Relaxed crystal structures

MnGe (P213), relaxed in r2SCAN:
{"group": "P2_13", "cell": {"a": 4.855}, "sites": [["Mn", "4a", 0.1381, 0.1381, 0.1381], ["Ge", "4a", 0.8442, 0.8442, 0.8442]]}

MnCo2Zn2 (P41212), relaxed in r2SCAN:
{"group": "P4_12_12", "cell": {"a": 6.313, "c": 6.345}, "sites": [["Mn", "4a", 0.0457, 0.0457, 0], ["Co", "8b", 0.0685, 0.6858, 0.1911], ["Zn", "8b", 0.1238, 0.2964, 0.3272]]}

Mn3Pt2Sn2 (I-42d), relaxed in r2SCAN:
{"group": "I-42d", "cell": {"a": 6.41, "c": 12.215}, "sites": [["Mn", "4a", 0, 0, 0], ["Mn", "8d", 0.7249, 0.25, 0.125], ["Pt", "8c", 0, 0, 0.2331], ["Sn", "8d", 0.2818, 0.25, 0.125]]}

Mn2Ni2GeSb (I-42d), relaxed in r2SCAN:
{"group": "I-42d", "cell": {"a": 5.747, "c": 11.449}, "sites": [["Ge", "4a", 0, 0, 0], ["Sb", "4b", 0, 0, 0.5], ["Mn", "8c", 0, 0, 0.2458], ["Ni", "8d", 0.2398, 0.25, 0.125]]}

Rh2MnGe (Fm-3m), relaxed in r2SCAN:
{"group": "Fm-3m", "cell": {"a": 6.036}, "sites": [["Mn", "4a", 0, 0, 0], ["Ge", "4b", 0.5, 0.5, 0.5], ["Rh", "8c", 0.25, 0.25, 0.25]]}

MnSb (P63/mmc), relaxed in r2SCAN:
{"group": "P6_3/mmc", "cell": {"a": 4.147, "c": 5.804}, "sites": [["Mn", "2a", 0, 0, 0], ["Sb", "2c", "1/3", "2/3", 0.25]]}

Mn2Ni2BiAs (I-42d), relaxed in r2SCAN:
{"group": "I-42d", "cell": {"a": 5.85, "c": 11.649}, "sites": [["As", "4a", 0, 0, 0], ["Bi", "4b", 0, 0, 0.5], ["Mn", "8c", 0, 0, 0.2488], ["Ni", "8d", 0.2235, 0.25, 0.125]]}

Mn2Ni2SbAs (I-42d), relaxed in r2SCAN:
{"group": "I-42d", "cell": {"a": 5.759, "c": 11.489}, "sites": [["As", "4a", 0, 0, 0], ["Sb", "4b", 0, 0, 0.5], ["Mn", "8c", 0, 0, 0.2496], ["Ni", "8d", 0.2353, 0.25, 0.125]]}

Mn4Ni4SnAs3 (I-42m), relaxed in r2SCAN:
{"group": "I-42m", "cell": {"a": 5.665, "c": 11.383}, "sites": [["Sn", "2a", 0, 0, 0], ["As", "2b", 0, 0, 0.5], ["As", "4d", 0, 0.5, 0.25], ["Mn", "4c", 0, 0.5, 0], ["Mn", "4e", 0, 0, 0.2463], ["Ni", "8i", 0.2601, 0.2601, 0.1294]]}

Mn2Ni2SnAs (I-42d), relaxed in r2SCAN:
{"group": "I-42d", "cell": {"a": 5.729, "c": 11.545}, "sites": [["As", "4a", 0, 0, 0], ["Sn", "4b", 0, 0, 0.5], ["Mn", "8c", 0, 0, 0.2538], ["Ni", "8d", 0.2274, 0.25, 0.125]]}

Mn2Ni2SiSb (I-42d), relaxed in r2SCAN:
{"group": "I-42d", "cell": {"a": 5.697, "c": 11.316}, "sites": [["Si", "4a", 0, 0, 0], ["Sb", "4b", 0, 0, 0.5], ["Mn", "8c", 0, 0, 0.2461], ["Ni", "8d", 0.2321, 0.25, 0.125]]}

Mn4Ni4SnAs3 (P-43m), relaxed in r2SCAN:
{"group": "P-43m", "cell": {"a": 5.674}, "sites": [["Sn", "1a", 0, 0, 0], ["As", "3c", 0, 0.5, 0.5], ["Mn", "1b", 0.5, 0.5, 0.5], ["Mn", "3d", 0.5, 0, 0], ["Ni", "4e", 0.259, 0.259, 0.259]]}

Mn4Ni4SnAs3 (Pm), relaxed in r2SCAN:
{"group": "Pm", "cell": {"a": 6.389, "b": 3.857, "c": 7.026, "beta": 90.92}, "sites": [["Mn", "1a", 0.03, 0, 0.68], ["Mn", "1b", 0.4754, 0.5, 0.1821], ["Mn", "1b", 1.0017, 0.5, 0.3184], ["Mn", "1a", 0.5245, 0, 0.803], ["Ni", "1a", 0.1712, 0, 0.0506], ["Ni", "1b", 0.3764, 0.5, 0.5533], ["Ni", "1b", 0.8998, 0.5, 0.9227], ["Ni", "1a", 0.64, 0, 0.4537], ["Sn", "1a", 0.7732, 0, 0.1184], ["As", "1b", 0.7537, 0.5, 0.6161], ["As", "1b", 0.2589, 0.5, 0.8695], ["As", "1a", 0.2737, 0, 0.3766]]}
